Relaxed structures from a DFT study of an O vacancy near the interface of Al2O3 on cation-terminated In0.5Ga0.5As(001)

They can include metastable forms and reference structures, such as a clean host or a free molecule. Learned potentials proposed many of the starting structures, and made any amorphous part.

A periodic cell (Al58As48Ga28H2In28O97, charge +2), relaxed in r2SCAN:
261
Lattice="11.849 0 0 0 11.7451 0 0.4268 0.5867 31.418" pbc="T T T"
In 0.441 0.053 0.087
In 6.511 5.522 0.133
Ga 9.085 3.059 0.207
In 0.091 5.957 0.344
Ga 2.693 3.253 0.36
In 6.106 11.729 0.483
Ga 8.859 9.239 0.748
Ga 2.983 9.142 0.817
As 4.389 4.667 1.604
As 7.644 1.698 1.691
As 10.24 4.608 1.757
As 1.653 7.429 1.834
As 7.555 7.398 1.764
As 10.456 10.71 1.81
As 1.646 1.607 1.854
As 4.436 10.567 2.056
In 5.936 3.167 3.145
In 11.88 3.122 3.235
In 11.878 9.052 3.242
Ga 9.029 0.283 3.275
Ga 3.143 6.054 3.269
Ga 8.9 6.053 3.303
In 6.025 8.886 3.322
Ga 2.997 0.286 3.427
As 1.707 4.582 4.657
As 7.545 4.564 4.707
As 10.329 7.524 4.695
As 7.647 10.473 4.655
As 4.456 1.719 4.755
As 10.305 1.735 4.778
As 4.375 7.537 4.787
As 1.653 10.459 4.754
In 6.05 0.18 6.173
In 11.915 0.22 6.207
Ga 3.053 3.166 6.193
Ga 8.931 3.168 6.224
In 0.12 6.071 6.153
In 6.013 6.066 6.217
Ga 3.021 9.033 6.234
Ga 8.983 9.022 6.165
As 1.685 1.698 7.642
As 10.339 4.633 7.631
As 7.611 7.577 7.637
As 4.417 10.499 7.647
As 10.321 10.484 7.647
As 7.599 1.675 7.669
As 4.401 4.617 7.666
As 1.667 7.554 7.66
Ga 3.055 0.233 9.106
Ga 8.977 0.213 9.123
In 6.008 3.159 9.136
In 11.928 3.16 9.121
Ga 3.048 6.096 9.111
Ga 8.992 6.114 9.093
In 6.004 9.03 9.128
In 11.912 9.026 9.126
As 4.407 1.695 10.584
As 10.346 1.678 10.588
As 1.665 4.665 10.568
As 7.627 4.661 10.558
As 4.421 7.533 10.582
As 10.344 7.542 10.596
As 1.665 10.518 10.553
As 7.612 10.497 10.581
In 6.059 0.271 12.042
Ga 3.036 3.199 11.999
Ga 8.998 3.201 12.015
Ga 3.012 9.013 11.973
Ga 8.966 9.008 12.032
In 6.055 6.11 12.081
In 11.952 6.109 12.103
In 11.946 11.968 12.082
As 4.399 10.479 13.359
As 1.662 1.798 13.484
As 7.638 1.791 13.495
As 4.421 4.624 13.487
As 10.318 10.458 13.496
As 10.366 4.611 13.553
As 1.68 7.621 13.556
As 7.661 7.561 13.576
Ga 3.087 12.004 14.74
Ga 3.073 6.099 14.93
In 5.996 9.115 14.885
Ga 9.006 12.019 14.883
In 5.982 3.176 15.011
In 11.945 3.196 15.107
Ga 9.027 6.046 15.056
In 11.819 8.976 15.057
As 1.625 10.689 16.19
As 4.502 1.464 16.337
As 7.46 10.757 16.288
As 4.525 7.538 16.377
As 10.375 1.568 16.498
As 7.657 4.531 16.526
As 1.788 4.694 16.485
As 10.382 7.431 16.668
Ga 2.938 9.05 17.375
Ga 8.764 9.114 17.471
Ga 3.102 2.916 17.64
In 6.448 6.439 17.795
In 0.468 0.501 17.982
Ga 8.893 2.832 17.989
O 1.567 7.993 18.124
In 6.105 0.406 18.255
In 0.49 6.196 18.253
O 7.408 8.158 18.401
O 1.669 2.116 18.615
O 7.841 1.535 18.931
O 4.369 3.346 18.97
H 9.669 3.691 19.026
O 2.848 10.044 19.058
O 8.754 10.202 19.085
O 3.461 6.065 19.514
Al 1.389 9.008 19.529
O 4.381 0.729 19.628
O 0.794 4.643 19.743
Al 7.244 9.318 19.735
O 5.752 10.263 19.676
Al 4.64 4.857 19.79
O 6.145 5.827 19.818
O 11.537 9.352 19.771
O 11.689 11.773 19.921
Al 1.214 2.981 20.079
Al 10.218 10.649 20.064
Al 4.068 10.81 20.123
O 11.804 6.967 20.435
Al 4.418 2.276 20.587
Al 8.042 1.536 20.736
O 11.519 2.532 20.839
O 6.313 2.26 20.947
O 2.293 8.348 20.909
Al 3.158 6.86 20.982
O 9.609 0.532 21.086
O 2.657 2.977 21.12
Al 0.531 5.544 21.21
O 7.222 8.241 21.206
Al 11.042 8.349 21.271
O 9.632 9.516 21.328
O 4.811 4.088 21.409
Al 6.243 6.737 21.357
Al 11.482 0.848 21.547
O 8.61 3.146 21.532
O 3.208 10.668 21.786
Al 10.349 3.327 21.946
Al 6.753 3.749 21.953
O 2.181 5.707 21.977
O 4.607 7.022 22.002
O 7.399 12 21.951
O 4.353 1.239 22.206
O 11.039 4.949 22.216
O 1.274 0.979 22.376
Al 3.151 4.153 22.447
O 6.99 5.519 22.424
Al 8.529 8.598 22.433
Al 2.167 9.295 22.403
O 9.968 7.443 22.527
O 0.355 9.089 22.453
Al 6.033 1.146 22.622
Al 9.029 11.609 22.785
Al 2.899 12.164 22.803
O 10.9 11.517 22.994
O 11.057 2.448 23.314
O 6.555 2.741 23.412
Al 10.386 6.033 23.481
O 2.848 8.139 23.596
O 8.642 10.038 23.586
O 1.702 3.795 23.65
O 4.229 4.891 23.707
Al 11.8 10.248 23.726
Al 1.059 2.123 23.773
Al 3.895 6.691 23.778
O 7.792 7.793 23.938
O 8.903 1.235 23.991
O 1.745 10.388 24.026
Al 7.444 6.074 24.08
O 9.054 5.201 24.275
O 2.82 1.339 24.357
O 6.263 12.194 24.431
O 11.833 6.357 24.491
Al 7.386 1.817 24.629
Al 1.284 5.131 24.765
Al 10.371 1.782 24.92
O 5.254 6.941 24.874
Al 8.893 8.937 24.949
Al 2.345 9.046 25.022
O 10.932 9.526 25.128
O 12.137 1.536 25.255
Al 5.093 4.869 25.272
O 6.878 4.913 25.304
O 2.708 5.996 25.326
O 9.653 7.456 25.649
Al 8.584 4.198 25.775
Al 11.502 7.694 25.765
Al 3.677 1.647 25.868
O 10.269 3.414 25.863
Al 6.062 11.315 25.95
O 4.614 3.215 25.988
O 7.854 2.553 26.126
O 3.65 8.956 26.126
Al 5.281 8.158 26.211
O 1.239 8.382 26.204
O 6.296 9.604 26.187
O 9.822 0.556 26.311
O 1.067 4.424 26.388
O 8.797 9.775 26.535
O 4.605 12.051 26.586
Al 10.434 10.59 26.687
Al 0.77 1.127 26.858
Al 2.697 5.235 27.041
O 4.626 5.506 27.021
O 12.183 11.216 27.021
O 2.398 1.658 27.133
O 6.784 7.341 27.092
Al 11.475 3.707 27.151
O 11.233 6.648 27.247
Al 9.454 6.669 27.214
O 6.948 12.074 27.335
Al 8.495 1.252 27.373
O 8.832 5.049 27.391
Al 2.668 8.289 27.542
Al 7.635 8.87 27.517
Al 4.867 3.797 27.75
O 11.558 2.095 27.919
O 2.109 6.624 28.05
O 4.54 7.977 28.098
O 3.11 3.963 28.247
Al 5.84 6.287 28.173
O 10.956 9.47 28.164
Al 5.335 0.644 28.352
O 6.394 4.566 28.463
Al 0.468 6.212 28.528
O 8.948 7.773 28.466
O 4.871 2.29 28.555
O 8.902 2.56 28.604
Al 0.445 10.493 28.617
O 2.041 9.618 28.666
Al 3.044 2.118 28.783
Al 8.101 4.128 28.799
O 11.824 4.531 28.754
O 9.162 11.887 28.839
O 6.91 9.599 28.975
O 3.682 12.018 29.105
Al 10.472 1.395 29.238
Al 10.376 8.33 29.388
Al 5.488 8.602 29.498
Al 7.747 11.105 29.593
Al 3.12 10.548 29.743
O 11.76 11.813 29.689
O 6.082 6.97 29.838
O 11.692 7.147 29.841
O 6.351 12.156 29.825
O 1.722 2.187 29.969
Al 0.588 3.512 30.085
O 8.353 4.674 30.495
O 4.336 9.46 30.484
O 10.869 2.653 30.604
H 4.077 3.274 30.693
O 10.221 9.033 30.893
O 1.484 4.69 31.101
O 2.208 10.768 31.222
O 7.992 10.856 31.32

A periodic cell (Al58As48Ga28H2In28O97), relaxed in r2SCAN:
261
Lattice="11.849 0 0 0 11.7451 0 0.4268 0.5867 31.418" pbc="T T T"
In 6.55 5.609 -0.001
In 0.477 0.138 0.057
Ga 9.114 3.134 0.116
O 7.906 10.589 0.099
Ga 2.668 3.337 0.245
In 11.457 6.596 0.291
In 6.147 0.04 0.418
Ga 2.937 9.2 0.858
Ga 8.993 9.281 0.863
As 4.402 4.76 1.514
As 7.652 1.799 1.643
As 10.267 4.718 1.676
As 7.544 7.471 1.739
As 1.695 1.687 1.829
As 1.577 7.491 1.823
As 10.569 10.79 1.885
As 4.454 10.646 2.014
In 0.067 3.231 3.136
In 5.943 3.274 3.07
Ga 9.035 0.371 3.224
Ga 3.13 6.104 3.192
Ga 8.896 6.09 3.249
In 6.025 8.969 3.29
In 0.104 9.128 3.321
Ga 3.026 0.368 3.395
As 1.714 4.654 4.634
As 7.658 10.55 4.629
As 4.483 1.814 4.719
As 10.323 1.847 4.715
As 7.537 4.637 4.691
As 4.357 7.607 4.738
As 10.318 7.583 4.676
As 1.71 10.562 4.792
In 6.057 0.258 6.136
In 0.117 6.139 6.122
Ga 8.982 9.086 6.136
In 11.908 0.323 6.165
Ga 3.061 3.234 6.16
Ga 8.94 3.239 6.186
In 5.997 6.145 6.175
Ga 3.049 9.097 6.234
As 7.611 1.74 7.646
As 1.691 1.77 7.627
As 4.404 4.685 7.647
As 10.344 4.697 7.617
As 1.671 7.614 7.647
As 7.605 7.64 7.617
As 4.442 10.571 7.641
As 10.328 10.558 7.615
Ga 3.054 0.294 9.087
Ga 8.98 0.272 9.102
In 6.011 3.219 9.11
In 11.929 3.222 9.107
Ga 3.045 6.15 9.099
Ga 8.986 6.173 9.072
In 6.013 9.09 9.121
In 11.911 9.091 9.099
As 7.626 4.715 10.548
As 1.665 10.573 10.542
As 10.347 1.732 10.577
As 4.409 1.755 10.569
As 1.665 4.719 10.566
As 4.421 7.587 10.57
As 10.34 7.603 10.578
As 7.62 10.554 10.576
In 6.051 0.32 12.032
Ga 3.032 3.246 11.997
Ga 8.993 3.248 12.008
Ga 3.008 9.06 11.964
Ga 8.964 9.057 12.032
In 11.939 0.27 12.076
In 6.049 6.159 12.076
In 11.94 6.162 12.092
As 4.398 10.52 13.354
As 1.659 1.838 13.483
As 7.632 1.833 13.488
As 4.415 4.672 13.486
As 10.36 4.657 13.547
As 1.67 7.669 13.548
As 10.317 10.5 13.499
As 7.653 7.606 13.578
Ga 3.078 0.288 14.743
Ga 8.993 0.312 14.887
Ga 3.057 6.143 14.93
In 5.987 9.158 14.9
In 5.971 3.212 15.011
In 11.938 3.239 15.109
Ga 9.018 6.083 15.065
In 11.812 9.013 15.071
As 1.62 10.718 16.208
As 4.505 1.479 16.325
As 7.466 10.783 16.306
As 4.5 7.581 16.383
As 10.373 1.599 16.488
As 7.649 4.56 16.526
As 1.775 4.737 16.485
As 10.383 7.455 16.679
Ga 2.905 9.072 17.419
Ga 8.764 9.132 17.5
Ga 3.081 2.928 17.612
In 6.424 6.464 17.792
In 0.43 0.5 18.008
Ga 8.888 2.835 18.002
O 1.528 8.03 18.165
In 6.098 0.408 18.284
In 0.495 6.215 18.307
O 7.392 8.178 18.398
O 1.625 2.145 18.556
O 7.873 1.504 18.92
O 4.359 3.341 18.918
H 9.657 3.726 19.011
O 2.837 10.035 19.099
O 8.77 10.178 19.123
O 3.389 6.028 19.486
O 4.356 0.713 19.591
Al 1.382 9.006 19.61
O 0.725 4.638 19.744
O 5.754 10.264 19.679
Al 4.603 4.847 19.767
O 6.096 5.838 19.779
Al 7.244 9.309 19.771
O 11.536 9.362 19.872
O 11.677 11.787 19.935
Al 1.168 2.972 20.047
Al 10.217 10.655 20.131
Al 4.071 10.801 20.152
O 11.792 6.972 20.466
Al 4.409 2.264 20.564
Al 8.047 1.483 20.743
O 11.494 2.515 20.809
O 6.312 2.21 20.894
Al 3.115 6.802 20.981
O 2.298 8.321 20.962
O 9.612 0.499 21.116
O 2.622 2.932 21.057
Al 0.462 5.52 21.237
O 7.213 8.213 21.209
O 4.787 4.032 21.346
Al 6.228 6.698 21.36
Al 11.038 8.354 21.358
O 9.605 9.551 21.414
O 8.601 3.101 21.49
Al 11.458 0.859 21.628
O 3.233 10.622 21.807
Al 10.324 3.291 21.936
Al 6.751 3.711 21.91
O 7.382 11.922 21.907
O 2.126 5.657 21.957
O 4.573 6.92 21.96
O 4.341 1.209 22.157
O 10.967 4.918 22.226
O 1.285 0.921 22.373
Al 3.065 4.076 22.41
O 6.977 5.455 22.371
O 9.932 7.416 22.501
Al 8.506 8.555 22.49
O 0.39 9.034 22.548
Al 2.218 9.239 22.492
Al 6.025 1.103 22.59
Al 9.018 11.494 22.8
Al 2.913 12.122 22.807
O 10.904 11.427 23.021
O 11.041 2.297 23.227
O 6.564 2.701 23.347
Al 10.301 6.028 23.503
O 1.595 3.746 23.578
O 4.113 4.687 23.679
O 2.997 8.123 23.67
O 8.595 9.969 23.686
Al 1.067 2.055 23.778
Al 3.921 6.555 23.794
Al 11.853 10.222 23.822
O 8.87 1.163 23.943
O 7.688 7.724 23.905
Al 7.178 6.033 24.125
O 1.83 10.332 24.084
O 6.207 0.466 24.35
O 2.821 1.313 24.34
O 8.971 5.202 24.26
O 11.82 6.346 24.418
Al 7.365 1.787 24.597
O 5.447 6.536 24.617
Al 1.26 5.106 24.712
Al 10.349 1.666 24.886
Al 8.533 8.832 25.065
Al 2.481 9.005 25.119
O 12.125 1.42 25.22
Al 5.101 4.717 25.195
O 11.031 9.531 25.234
O 6.879 4.687 25.293
O 2.69 5.968 25.261
O 9.637 7.478 25.56
Al 8.586 4.126 25.69
Al 11.518 7.717 25.695
O 10.3 3.346 25.758
Al 6.072 11.242 25.828
Al 3.7 1.551 25.86
O 4.649 3.08 25.962
O 7.915 2.479 26.074
O 1.299 8.314 26.21
O 1.1 4.31 26.302
O 9.794 12.209 26.26
O 3.706 8.908 26.352
Al 5.485 8.888 26.526
O 4.619 11.961 26.561
O 8.63 9.635 26.656
Al 10.351 10.507 26.709
Al 0.771 1.05 26.838
O 4.582 5.387 26.903
Al 2.684 5.137 27.005
O 6.654 7.527 27.015
O 2.41 1.547 27.119
Al 11.479 3.67 27.07
O 11.259 6.533 27.067
Al 9.508 6.574 27.069
O 12.147 11.165 27.074
O 6.979 12.052 27.218
Al 8.504 1.243 27.347
O 8.831 4.987 27.268
Al 2.608 8.118 27.632
Al 4.907 3.712 27.712
O 11.57 2.069 27.858
Al 5.674 6.351 28.027
O 1.982 6.464 28.014
Al 7.73 8.736 28.009
O 3.148 3.849 28.21
O 10.841 9.47 28.237
O 6.003 9.561 28.259
Al 5.435 12.223 28.311
O 6.351 4.64 28.432
O 4.222 7.567 28.388
O 4.967 2.178 28.53
Al 12.186 6.185 28.489
O 8.962 7.421 28.452
O 8.866 2.616 28.571
Al 8.072 4.188 28.715
O 11.79 4.483 28.689
O 1.975 9.537 28.736
Al 12.233 10.439 28.654
Al 3.109 2.018 28.75
O 9.277 12.005 28.793
O 3.741 11.949 29.119
Al 10.539 1.452 29.212
Al 5.217 8.518 29.467
Al 10.038 8.458 29.472
O 8.403 9.46 29.492
O 6.266 7.116 29.707
O 11.483 7.184 29.693
O 11.759 11.802 29.729
Al 3.071 10.52 29.755
Al 8.109 11.137 29.761
O 6.51 11.927 29.794
O 1.752 2.158 29.923
Al 0.654 3.544 30.035
O 8.359 4.732 30.431
O 10.911 2.687 30.581
O 4.24 9.423 30.574
H 4.139 3.288 30.696
O 1.492 4.681 31.074
O 10.463 8.807 31.185
O 2.187 10.822 31.244

A periodic cell (Al58As48Ga28H2In28O97), relaxed in r2SCAN:
261
Lattice="11.849 0 0 0 11.7451 0 0.4268 0.5867 31.418" pbc="T T T"
In 0.426 0.077 0.028
In 6.537 5.561 0.008
Ga 9.095 3.084 0.121
Ga 2.636 3.291 0.251
In 11.506 6.516 0.316
In 6.148 0.057 0.37
Ga 8.911 9.2 0.699
Ga 2.938 9.191 0.851
As 4.375 4.716 1.505
As 7.643 1.766 1.654
As 10.258 4.668 1.676
As 7.53 7.413 1.723
As 1.657 1.63 1.808
As 1.591 7.476 1.83
As 10.463 10.732 1.789
As 4.451 10.658 1.986
In 0.055 3.185 3.132
In 5.918 3.24 3.066
Ga 9.022 0.329 3.208
Ga 3.126 6.08 3.189
Ga 8.885 6.052 3.236
In 6.012 8.954 3.238
In 0.045 9.119 3.252
Ga 3.006 0.334 3.379
As 1.7 4.626 4.623
As 7.639 10.517 4.615
As 4.456 1.784 4.714
As 10.309 1.804 4.707
As 7.522 4.604 4.682
As 4.36 7.591 4.719
As 10.303 7.562 4.654
As 1.667 10.528 4.756
In 6.041 0.231 6.12
In 0.104 6.121 6.101
Ga 8.968 9.061 6.121
In 11.899 0.293 6.159
Ga 3.046 3.214 6.154
Ga 8.926 3.207 6.173
In 5.991 6.127 6.161
Ga 3.023 9.072 6.199
As 1.676 1.75 7.622
As 7.594 1.715 7.638
As 4.393 4.671 7.638
As 10.33 4.677 7.601
As 1.658 7.593 7.633
As 7.595 7.62 7.612
As 4.416 10.548 7.621
As 10.313 10.535 7.609
Ga 3.044 0.276 9.078
Ga 8.968 0.254 9.094
In 6.001 3.204 9.099
In 11.916 3.209 9.096
Ga 3.035 6.138 9.089
Ga 8.979 6.155 9.063
In 5.996 9.077 9.103
In 11.903 9.073 9.088
As 7.617 4.7 10.545
As 1.654 10.559 10.538
As 4.399 1.743 10.564
As 10.335 1.721 10.572
As 1.654 4.707 10.56
As 4.409 7.578 10.567
As 10.332 7.588 10.575
As 7.604 10.539 10.57
In 6.045 0.313 12.027
Ga 3.025 3.239 11.991
Ga 8.986 3.239 12.006
Ga 8.956 9.049 12.024
Ga 3 9.054 11.964
In 11.933 0.264 12.069
In 6.042 6.151 12.067
In 11.936 6.154 12.09
As 4.387 10.52 13.357
As 1.65 1.834 13.483
As 7.626 1.827 13.492
As 4.408 4.667 13.485
As 10.308 10.497 13.496
As 10.354 4.653 13.551
As 7.647 7.599 13.575
As 1.666 7.662 13.553
Ga 3.073 0.294 14.748
Ga 8.991 0.309 14.89
Ga 3.056 6.139 14.934
In 5.983 9.154 14.891
In 5.967 3.213 15.011
In 11.935 3.238 15.112
Ga 9.015 6.085 15.065
In 11.808 9.016 15.069
As 1.61 10.727 16.213
As 4.499 1.49 16.338
As 7.458 10.78 16.305
As 4.504 7.582 16.388
As 10.364 1.604 16.501
As 7.641 4.568 16.532
As 1.774 4.737 16.496
As 10.377 7.462 16.684
Ga 2.91 9.083 17.41
Ga 8.761 9.142 17.508
Ga 3.089 2.943 17.636
In 6.431 6.478 17.807
In 0.434 0.523 18.018
Ga 8.878 2.854 18.006
O 1.536 8.037 18.159
In 6.103 0.417 18.279
In 0.492 6.226 18.307
O 7.407 8.183 18.433
O 1.639 2.156 18.589
O 7.85 1.54 18.941
O 4.368 3.367 18.948
H 9.65 3.733 19.026
O 2.841 10.057 19.092
O 8.761 10.218 19.117
O 3.402 6.063 19.515
O 4.376 0.735 19.613
Al 1.379 9.03 19.589
O 5.753 10.274 19.691
O 0.748 4.664 19.763
Al 4.608 4.876 19.793
O 6.107 5.857 19.805
Al 7.252 9.334 19.788
O 11.53 9.379 19.841
O 11.676 11.807 19.95
Al 1.184 2.998 20.073
Al 10.215 10.68 20.122
Al 4.071 10.819 20.152
O 11.789 6.986 20.468
Al 4.414 2.29 20.58
Al 8.034 1.53 20.759
O 11.497 2.548 20.822
O 6.31 2.269 20.941
Al 3.118 6.846 21.003
O 2.279 8.352 20.954
O 9.606 0.538 21.122
O 2.642 2.975 21.079
O 7.208 8.249 21.246
Al 0.479 5.548 21.252
Al 11.031 8.371 21.335
O 4.783 4.08 21.393
Al 6.219 6.739 21.367
O 9.604 9.554 21.381
O 8.597 3.145 21.535
Al 11.461 0.887 21.628
O 3.221 10.65 21.808
O 7.376 11.968 21.92
Al 10.332 3.325 21.956
Al 6.761 3.745 21.978
O 2.145 5.687 21.986
O 4.576 6.97 21.981
O 4.335 1.247 22.171
O 10.987 4.947 22.25
O 1.289 0.957 22.371
Al 3.127 4.133 22.427
O 6.953 5.519 22.425
O 9.942 7.447 22.518
Al 8.517 8.606 22.5
O 0.359 9.078 22.525
Al 2.177 9.279 22.477
Al 6.013 1.122 22.619
Al 9.017 11.563 22.805
Al 2.912 12.148 22.801
O 10.901 11.476 23.03
O 11.054 2.338 23.247
O 6.537 2.723 23.418
Al 10.314 6.06 23.528
O 1.689 3.751 23.6
O 2.936 8.143 23.632
O 4.236 4.822 23.709
O 8.637 10.03 23.664
Al 1.083 2.075 23.79
Al 3.925 6.642 23.837
Al 11.814 10.236 23.822
O 8.854 1.213 23.959
O 7.81 7.798 23.988
Al 7.245 6.129 24.133
O 1.785 10.344 24.093
O 8.962 5.216 24.256
O 2.82 1.292 24.355
O 11.852 6.352 24.418
O 6.168 12.179 24.361
O 5.456 7.013 24.645
Al 7.328 1.741 24.651
Al 1.274 5.112 24.703
Al 10.348 1.693 24.894
Al 8.867 8.904 25.051
Al 2.468 9.015 25.101
O 12.127 1.462 25.233
Al 5.101 4.553 25.223
O 2.695 5.987 25.241
O 10.911 9.514 25.197
O 6.828 4.829 25.278
O 9.724 7.404 25.587
Al 8.564 4.136 25.682
Al 11.567 7.68 25.743
O 10.282 3.366 25.76
Al 5.579 8.448 25.781
Al 6.013 11.096 25.808
Al 3.687 1.472 25.886
O 4.646 3.011 25.972
O 7.847 2.524 26.093
O 1.302 8.361 26.215
O 3.791 8.749 26.207
O 1.114 4.303 26.286
O 9.775 12.233 26.25
O 4.572 11.851 26.56
O 8.687 9.623 26.67
O 4.604 5.391 26.848
Al 10.331 10.544 26.792
Al 0.75 1.058 26.85
Al 2.697 5.144 26.976
O 6.647 7.593 27.047
O 12.126 11.167 27.036
O 2.396 1.532 27.133
Al 11.484 3.664 27.067
Al 9.577 6.506 27.096
O 11.33 6.459 27.083
O 6.932 12.018 27.137
Al 8.452 1.212 27.348
O 8.81 4.959 27.266
Al 2.73 8.134 27.608
Al 4.892 3.73 27.741
O 11.53 2.057 27.858
Al 5.68 6.402 28.049
O 2.062 6.485 27.983
Al 7.82 8.705 28.041
O 3.143 3.869 28.196
O 10.962 9.37 28.176
Al 5.421 12.233 28.291
O 6.334 4.645 28.428
O 4.3 7.658 28.427
O 4.929 2.176 28.479
Al 0.436 6.149 28.502
O 9.028 7.35 28.46
O 8.842 2.572 28.568
Al 0.444 10.406 28.604
Al 8.053 4.153 28.719
O 11.826 4.457 28.684
O 2.057 9.559 28.666
O 6.421 9.739 28.724
O 9.185 11.912 28.741
Al 3.097 2.011 28.761
O 3.75 11.954 29.131
Al 10.453 1.385 29.183
Al 10.169 8.391 29.464
Al 5.348 8.584 29.502
O 8.691 9.405 29.493
Al 7.868 10.941 29.611
O 6.302 7.091 29.718
O 11.596 7.145 29.702
O 11.734 11.755 29.671
O 6.52 12.146 29.744
Al 3.105 10.509 29.755
O 1.728 2.126 29.911
Al 0.614 3.491 30.041
O 8.339 4.678 30.433
O 10.87 2.631 30.562
O 4.266 9.426 30.586
H 4.096 3.252 30.677
O 1.46 4.64 31.069
O 10.545 8.714 31.213
O 2.167 10.782 31.216
O 8.094 10.971 31.414
